Relaxed structures from a DFT study of CH2F2 adsorbed on Si(100)-(2×1), with one Cl on each dimer atom

They can include metastable forms and reference structures, such as a clean host or a free molecule. Learned potentials proposed many of the starting structures, and made any amorphous part.

A slab (CCl8F2H18Si56), relaxed in r2SCAN+rVV10 with the first 32 atoms held:
85
Lattice="10.8715 0 0 0 10.8715 0 0 0 28" pbc="T T F"
H 0.805 0.805 5.004
H 6.24 0.804 5
H 1.913 1.913 5.004
H 7.35 1.914 5
H 3.523 3.523 5.004
H 8.958 3.522 5
H 4.63 4.63 5.004
H 10.068 4.632 5
H 0.804 6.24 5
H 6.241 6.241 5.004
H 7.348 7.348 5.004
H 1.914 7.35 5
H 3.522 8.958 5
H 8.959 8.959 5.004
H 4.632 10.068 5
H 10.066 10.066 5.004
Si 0 0 5.927
Si 5.436 0 5.927
Si 2.718 2.718 5.927
Si 8.154 2.718 5.927
Si 0 5.436 5.927
Si 5.436 5.436 5.927
Si 2.718 8.154 5.927
Si 8.154 8.154 5.927
Si 4.077 1.359 7.286
Si 9.513 1.359 7.286
Si 1.359 4.077 7.286
Si 6.795 4.077 7.286
Si 4.077 6.795 7.286
Si 9.513 6.795 7.286
Si 1.359 9.513 7.286
Si 6.795 9.513 7.286
Si 8.132 0.022 8.643
Si 5.458 2.697 8.643
Si 10.85 2.74 8.643
Si 8.175 5.414 8.643
Si 2.696 5.458 8.643
Si 0.022 8.132 8.643
Si 5.414 8.175 8.643
Si 2.74 10.85 8.643
Si 1.359 1.358 9.922
Si 4.077 4.078 9.923
Si 6.795 6.795 9.923
Si 9.514 9.513 9.922
Si 6.795 1.359 10.077
Si 9.513 4.077 10.077
Si 1.36 6.795 10.077
Si 4.077 9.512 10.077
Si 0 0 11.245
Si 2.719 2.717 11.242
Si 5.436 5.436 11.247
Si 8.155 8.153 11.244
Si 5.436 0 11.473
Si 8.154 2.718 11.473
Si 0 5.437 11.473
Si 2.717 8.155 11.476
Si 9.578 1.294 12.724
Si 4.011 1.423 12.724
Si 1.423 4.009 12.721
Si 6.73 4.142 12.725
Si 4.142 6.731 12.729
Si 9.448 6.861 12.726
Si 6.862 9.448 12.722
Si 1.293 9.579 12.727
Si 2.214 0.505 13.939
Si 0.502 2.215 13.939
Si 4.935 3.218 13.938
Si 3.222 4.926 13.931
Si 7.653 5.938 13.939
Si 5.944 7.651 13.935
Si 10.366 8.659 13.94
Si 8.656 10.37 13.939
Cl 2.716 0.018 15.875
Cl 0.004 2.712 15.871
Cl 5.426 2.725 15.873
Cl 2.713 5.401 15.873
Cl 8.147 5.445 15.875
Cl 5.466 8.164 15.874
Cl 10.853 8.17 15.88
Cl 8.158 10.869 15.871
H 2.712 8.15 17.031
C 2.83 8.114 18.115
H 3.445 7.28 18.46
F 3.399 9.278 18.531
F 1.598 8.015 18.684

A slab (CCl8F2H18Si56), relaxed in r2SCAN+rVV10 with the first 32 atoms held:
85
Lattice="10.8715 0 0 0 10.8715 0 0 0 28" pbc="T T F"
H 0.805 0.805 5.004
H 6.24 0.804 5
H 1.913 1.913 5.004
H 7.35 1.914 5
H 3.523 3.523 5.004
H 8.958 3.522 5
H 4.63 4.63 5.004
H 10.068 4.632 5
H 0.804 6.24 5
H 6.241 6.241 5.004
H 7.348 7.348 5.004
H 1.914 7.35 5
H 3.522 8.958 5
H 8.959 8.959 5.004
H 4.632 10.068 5
H 10.066 10.066 5.004
Si 0 0 5.927
Si 5.436 0 5.927
Si 2.718 2.718 5.927
Si 8.154 2.718 5.927
Si 0 5.436 5.927
Si 5.436 5.436 5.927
Si 2.718 8.154 5.927
Si 8.154 8.154 5.927
Si 4.077 1.359 7.286
Si 9.513 1.359 7.286
Si 1.359 4.077 7.286
Si 6.795 4.077 7.286
Si 4.077 6.795 7.286
Si 9.513 6.795 7.286
Si 1.359 9.513 7.286
Si 6.795 9.513 7.286
Si 8.132 0.022 8.643
Si 5.458 2.696 8.643
Si 10.85 2.74 8.643
Si 8.176 5.414 8.642
Si 2.696 5.458 8.643
Si 0.022 8.132 8.643
Si 5.414 8.176 8.643
Si 2.74 10.85 8.643
Si 1.359 1.359 9.923
Si 4.077 4.077 9.922
Si 6.795 6.795 9.921
Si 9.513 9.513 9.922
Si 6.795 1.359 10.077
Si 9.513 4.077 10.077
Si 1.359 6.795 10.077
Si 4.077 9.513 10.077
Si 0 0 11.244
Si 2.718 2.718 11.245
Si 5.436 5.436 11.244
Si 8.154 8.154 11.243
Si 5.435 0.001 11.473
Si 8.154 2.718 11.473
Si 0.001 5.435 11.474
Si 2.718 8.154 11.474
Si 9.579 1.294 12.724
Si 4.011 1.425 12.726
Si 1.425 4.011 12.726
Si 6.728 4.141 12.724
Si 4.141 6.729 12.724
Si 9.449 6.861 12.724
Si 6.861 9.448 12.722
Si 1.294 9.579 12.725
Si 2.215 0.503 13.941
Si 0.503 2.214 13.94
Si 4.932 3.221 13.94
Si 3.221 4.933 13.939
Si 7.648 5.941 13.931
Si 5.938 7.652 13.934
Si 10.367 8.66 13.936
Si 8.656 10.37 13.936
Cl 2.713 0.003 15.873
Cl 0.003 2.71 15.873
Cl 5.432 2.723 15.873
Cl 2.724 5.435 15.872
Cl 8.144 5.441 15.872
Cl 5.453 8.151 15.873
Cl 10.854 8.172 15.877
Cl 8.16 10.858 15.872
H 8.134 8.164 17.332
C 8.085 8.407 18.396
F 7.062 9.282 18.599
F 9.244 9.019 18.76
H 7.932 7.534 19.035

A slab (CCl8F2H18Si56), relaxed in r2SCAN+rVV10 with the first 32 atoms held:
85
Lattice="10.8715 0 0 0 10.8715 0 0 0 28" pbc="T T F"
H 0.805 0.805 5.004
H 6.24 0.804 5
H 1.913 1.913 5.004
H 7.35 1.914 5
H 3.523 3.523 5.004
H 8.958 3.522 5
H 4.63 4.63 5.004
H 10.068 4.632 5
H 0.804 6.24 5
H 6.241 6.241 5.004
H 7.348 7.348 5.004
H 1.914 7.35 5
H 3.522 8.958 5
H 8.959 8.959 5.004
H 4.632 10.068 5
H 10.066 10.066 5.004
Si 0 0 5.927
Si 5.436 0 5.927
Si 2.718 2.718 5.927
Si 8.154 2.718 5.927
Si 0 5.436 5.927
Si 5.436 5.436 5.927
Si 2.718 8.154 5.927
Si 8.154 8.154 5.927
Si 4.077 1.359 7.286
Si 9.513 1.359 7.286
Si 1.359 4.077 7.286
Si 6.795 4.077 7.286
Si 4.077 6.795 7.286
Si 9.513 6.795 7.286
Si 1.359 9.513 7.286
Si 6.795 9.513 7.286
Si 8.132 0.022 8.643
Si 5.458 2.696 8.643
Si 10.85 2.74 8.643
Si 8.176 5.414 8.642
Si 2.696 5.458 8.643
Si 0.022 8.132 8.643
Si 5.414 8.176 8.643
Si 2.74 10.85 8.643
Si 1.359 1.359 9.922
Si 4.076 4.077 9.922
Si 6.795 6.795 9.921
Si 9.513 9.513 9.922
Si 6.795 1.359 10.077
Si 9.513 4.077 10.077
Si 1.359 6.795 10.077
Si 4.077 9.513 10.077
Si 0 0 11.244
Si 2.718 2.718 11.245
Si 5.436 5.436 11.243
Si 8.153 8.154 11.243
Si 5.435 0.001 11.474
Si 8.154 2.718 11.473
Si 0.001 5.435 11.474
Si 2.718 8.155 11.474
Si 9.579 1.295 12.724
Si 4.011 1.425 12.726
Si 1.425 4.011 12.726
Si 6.728 4.141 12.724
Si 4.141 6.729 12.724
Si 9.449 6.862 12.724
Si 6.861 9.449 12.723
Si 1.295 9.579 12.725
Si 2.215 0.503 13.941
Si 0.504 2.215 13.94
Si 4.932 3.221 13.94
Si 3.221 4.933 13.939
Si 7.649 5.94 13.932
Si 5.939 7.652 13.934
Si 10.368 8.66 13.937
Si 8.658 10.371 13.936
Cl 2.713 0.004 15.873
Cl 0.004 2.711 15.873
Cl 5.432 2.723 15.873
Cl 2.724 5.435 15.872
Cl 8.146 5.438 15.871
Cl 5.446 8.15 15.872
Cl 10.852 8.171 15.877
Cl 8.161 10.858 15.872
H 8.14 8.175 17.274
C 8.07 8.314 18.355
F 7.189 9.32 18.61
F 9.289 8.69 18.826
H 7.745 7.419 18.89
